Relaxed structures from a DFT study of these cases:
- (cyclopentadienyl)trimethoxohafnium adsorbed on hydroxylated monoclinic ZrO2(-111), with 4.5 bridging OH per nm²
- the reaction O-H* + HfCp(OMe)3 → O-Hf(OMe)3* + CpH (HfCp(OMe)3 = (cyclopentadienyl)trimethoxohafnium) on hydroxylated monoclinic ZrO2(-111), with 4.5 bridging OH per nm²
- the reaction O-H* + HfCp(OMe)3 → O-Hf(C5H5)(OMe)2* + MeOH (HfCp(OMe)3 = (cyclopentadienyl)trimethoxohafnium) on hydroxylated monoclinic ZrO2(-111), with 4.5 bridging OH per nm²
- the reaction HfCp(OMe)3 → Hf(C5H5)(OMe)2* + OMe* (with one of the surface's OH pulled off it and onto the Hf; HfCp(OMe)3 = (cyclopentadienyl)trimethoxohafnium) on hydroxylated monoclinic ZrO2(-111), with 4.5 bridging OH per nm²

They can include metastable forms and reference structures, such as a clean host or a free molecule. Learned potentials proposed many of the starting structures, and made any amorphous part.

A slab (C8H26HfO81Zr36), relaxed in r2SCAN+rVV10 with the first 45 atoms held:
152
Lattice="11.9703 0 0 -4.9808 11.1149 0 0 0 32.5" pbc="T T F"
H 0.136 2.003 6.001
H 6.455 5.707 6.001
H 0.808 9.414 6
H 7.439 2.71 6.131
H 1.79 6.416 6.131
H -3.862 10.115 6.135
O -0.314 2.757 6.399
O 6.005 6.461 6.4
O 0.357 10.167 6.4
O 7.946 3.331 6.665
O 2.297 7.037 6.664
O -3.355 10.739 6.665
O 10.665 0.424 7.316
O 5.014 4.129 7.315
O -0.636 7.834 7.316
O 4.15 0.677 7.63
O 8.146 0.699 7.563
Zr 9.684 2.355 7.648
O -1.501 4.382 7.631
O 2.496 4.404 7.561
Zr 4.033 6.059 7.648
O -3.154 8.109 7.562
O 4.819 8.087 7.63
Zr -1.617 9.764 7.648
Zr 3.741 2.632 8.046
Zr -1.91 6.337 8.046
Zr 4.411 10.042 8.046
Zr 6.226 0.108 8.101
Zr 0.575 3.813 8.1
Zr 6.894 7.518 8.101
O 1.75 2.014 8.175
O 8.07 5.719 8.178
O 2.42 9.424 8.178
Zr 0.501 0.4 8.405
Zr 6.821 4.106 8.405
Zr 1.17 7.811 8.405
O 5.89 2.14 8.743
O 0.24 5.845 8.743
O 6.559 9.55 8.743
O -0.659 2.231 9.026
O 5.661 5.936 9.027
O 0.01 9.641 9.027
O 8.57 3.07 9.241
O 2.919 6.775 9.241
O -2.731 10.48 9.241
O 3.796 3 9.986
O -1.86 6.737 9.995
O 4.464 10.413 9.978
O 6.671 0.195 10.306
O 1.028 3.885 10.328
O 7.366 7.598 10.328
O 0.25 0.307 10.549
O 6.577 4.034 10.548
O 0.907 7.73 10.542
Zr 5.56 2.033 10.839
Zr 6.246 9.429 10.841
Zr -0.123 5.755 10.891
O -1.409 4.161 11.013
O 4.922 7.881 11.035
O 4.246 0.467 11.064
Zr -0.28 2.332 11.158
Zr 6.052 6.054 11.166
Zr 2.967 7.259 11.24
Zr 0.396 9.743 11.162
Zr 8.622 3.56 11.259
Zr -2.681 10.948 11.289
O 9.728 1.737 11.388
O 4.091 5.433 11.396
O -1.548 9.145 11.438
Zr 8.424 0.168 11.557
Zr 2.77 3.87 11.567
Zr -2.811 7.548 11.648
O 1.783 1.85 11.907
O 8.116 5.601 11.933
O 2.447 9.288 11.861
O 7.288 1.992 12.101
O 1.662 5.705 12.085
O -4.002 9.383 12.134
O 4.558 2.919 12.429
O 5.221 10.367 12.396
O -1.13 6.563 12.475
O -0.245 2.766 13.189
O 6.083 6.471 13.192
O 0.421 10.197 13.218
O 8.965 3.615 13.389
O 3.326 7.358 13.379
O -2.371 11.02 13.494
O 8.082 0.035 13.659
O 2.431 3.759 13.66
O -3.045 7.55 13.847
Zr 1.493 1.781 14.039
Zr 7.824 5.477 14.043
Zr 2.189 9.154 14.004
O 0.881 7.576 14.178
Zr 7.786 2.079 14.312
O 6.596 3.904 14.335
Zr 2.065 5.778 14.283
Zr 5.194 10.645 14.343
Zr 4.582 3.309 14.355
Zr -3.688 9.485 14.366
O 0.239 0.163 14.477
O 6.346 8.832 14.486
Zr -1.029 6.894 14.643
O 0.134 5.135 14.675
Zr 4.929 7.24 14.745
O 5.838 1.546 14.812
O 9.812 1.494 14.788
Zr -1.369 3.502 14.778
O 4.161 5.235 14.799
Zr -0.547 11.109 14.782
O 3.31 1.796 15.059
O -2.374 5.36 15.104
O 3.951 9.165 15.141
O -1.821 9.499 15.547
O 1.125 9.951 15.653
O 0.379 2.622 15.757
O 6.718 6.379 15.763
O 2.869 6.82 16.001
O 8.64 3.073 16.06
H 7.255 7.046 16.212
H 0.338 1.898 16.401
H 8.192 3.842 16.431
H 2.344 7.527 16.393
O -0.697 6.951 16.63
O -4.085 9.312 16.626
H 1.37 10.156 16.556
H 6.255 10.587 16.773
O 4.302 0.192 17.049
H 5.903 8.85 17.027
H 0.476 5.341 17.192
C 6.636 9.643 17.195
H 3.983 2.217 17.333
H -1.268 5.138 17.445
H 5.67 1.679 17.465
C -0.443 5.871 17.477
Hf -2.293 10.049 17.467
O 1.595 0.599 17.568
C 4.634 1.408 17.688
H 1.974 1.428 17.873
H 6.727 9.819 18.267
H -0.335 6.192 18.519
H -2.48 7.168 18.595
H -0.048 8.292 18.62
H 4.516 1.323 18.772
C -2.226 8.117 19.041
C -0.94 8.706 19.064
C -3.125 9.016 19.662
C -1.053 9.962 19.705
H 7.79 8.848 19.81
H -0.24 10.651 19.874
C -2.399 10.154 20.074
H -2.811 11.028 20.556

A slab (C8H26HfO81Zr36), relaxed in r2SCAN+rVV10 with the first 45 atoms held:
152
Lattice="11.9703 0 0 -4.9808 11.1149 0 0 0 32.5" pbc="T T F"
H 0.136 2.003 6.001
H 6.455 5.707 6.001
H 0.808 9.414 6
H 7.439 2.71 6.131
H 1.79 6.416 6.131
H -3.862 10.115 6.135
O -0.314 2.757 6.399
O 6.005 6.461 6.4
O 0.357 10.167 6.4
O 7.946 3.331 6.665
O 2.297 7.037 6.664
O -3.355 10.739 6.665
O 10.665 0.424 7.316
O 5.014 4.129 7.315
O -0.636 7.834 7.316
O 4.15 0.677 7.63
O 8.146 0.699 7.563
Zr 9.684 2.355 7.648
O -1.501 4.382 7.631
O 2.496 4.404 7.561
Zr 4.033 6.059 7.648
O -3.154 8.109 7.562
O 4.819 8.087 7.63
Zr -1.617 9.764 7.648
Zr 3.741 2.632 8.046
Zr -1.91 6.337 8.046
Zr 4.411 10.042 8.046
Zr 6.226 0.108 8.101
Zr 0.575 3.813 8.1
Zr 6.894 7.518 8.101
O 1.75 2.014 8.175
O 8.07 5.719 8.178
O 2.42 9.424 8.178
Zr 0.501 0.4 8.405
Zr 6.821 4.106 8.405
Zr 1.17 7.811 8.405
O 5.89 2.14 8.743
O 0.24 5.845 8.743
O 6.559 9.55 8.743
O -0.659 2.231 9.026
O 5.661 5.936 9.027
O 0.01 9.641 9.027
O 8.57 3.07 9.241
O 2.919 6.775 9.241
O -2.731 10.48 9.24
O 3.789 2.997 9.987
O -1.853 6.731 9.989
O 4.465 10.415 9.984
O 6.674 0.193 10.309
O 1.031 3.886 10.328
O 7.36 7.6 10.318
O 0.252 0.313 10.543
O 6.565 4.023 10.545
O 0.909 7.73 10.543
Zr 5.559 2.031 10.841
Zr 6.236 9.435 10.841
Zr -0.107 5.746 10.873
O -1.406 4.167 11.022
O 4.921 7.88 11.031
O 4.244 0.463 11.067
Zr -0.281 2.331 11.162
Zr 6.042 6.048 11.165
Zr 0.403 9.744 11.168
Zr 8.618 3.554 11.256
Zr 2.967 7.264 11.253
Zr -2.68 10.948 11.282
O 9.734 1.732 11.39
O 4.086 5.433 11.402
O -1.55 9.144 11.451
Zr 8.426 0.164 11.572
Zr 2.769 3.869 11.578
Zr -2.847 7.557 11.603
O 1.784 1.84 11.921
O 8.106 5.587 11.898
O 2.461 9.287 11.869
O 7.292 1.987 12.103
O 1.655 5.71 12.097
O -4.005 9.396 12.115
O 4.549 2.916 12.425
O 5.244 10.364 12.419
O -1.114 6.59 12.459
O -0.236 2.778 13.19
O 6.078 6.487 13.187
O 0.473 10.224 13.198
O 8.967 3.614 13.38
O 3.329 7.37 13.394
O -2.37 11.018 13.53
O 8.105 0.042 13.67
O 2.422 3.767 13.667
O -3.136 7.488 13.734
Zr 7.819 5.476 14.021
Zr 2.2 9.174 14.034
Zr 1.5 1.783 14.056
O 0.904 7.584 14.235
Zr 7.791 2.079 14.325
O 6.594 3.889 14.312
Zr 2.077 5.79 14.309
Zr 4.582 3.312 14.354
Zr -3.626 9.436 14.361
Zr 5.233 10.652 14.368
Zr -1.062 6.955 14.5
O 0.283 0.149 14.559
O 6.388 8.844 14.596
O 0.146 5.171 14.74
O 5.83 1.535 14.796
O 9.833 1.505 14.804
Zr -1.367 3.54 14.762
O 4.164 5.239 14.792
Zr 4.946 7.247 14.77
Zr -0.552 11.097 14.756
O 3.316 1.815 15.055
O -2.362 5.405 15.056
O -1.498 9.061 15.118
O 3.979 9.173 15.147
O 1.163 10.034 15.691
O 0.349 2.624 15.781
O 6.72 6.332 15.754
O 8.663 3.121 16.042
O 2.93 6.834 16.024
H 0.096 1.851 16.299
H 7.259 6.955 16.262
H 8.207 3.884 16.417
H 2.458 7.558 16.45
O -3.577 9.062 16.471
H 1.153 9.803 16.629
O -0.984 7.084 16.702
O -1.23 10.983 16.818
H -0.013 5.313 17.111
H 7.655 9.101 17.106
H 4.691 1.635 17.342
Hf -1.607 8.979 17.253
C -0.685 6.023 17.597
C 3.993 0.906 17.759
H -1.605 5.508 17.89
H 3.056 1.414 17.999
O 0.014 9.083 18.369
H -0.192 6.417 18.489
H 4.43 0.488 18.669
H 6.001 8.64 18.844
H 7.703 6.576 18.904
C 7.067 8.702 19.018
C 7.959 7.616 19.056
C -2.717 8.111 19.321
C -4.17 9.881 19.262
H -4.574 10.884 19.29
C -2.819 9.538 19.449
H -1.867 7.513 19.624
H 1.515 8.325 19.557
C 0.707 9.066 19.58
H 1.156 10.044 19.792
H -2.049 10.196 19.83
H 0.041 8.814 20.415
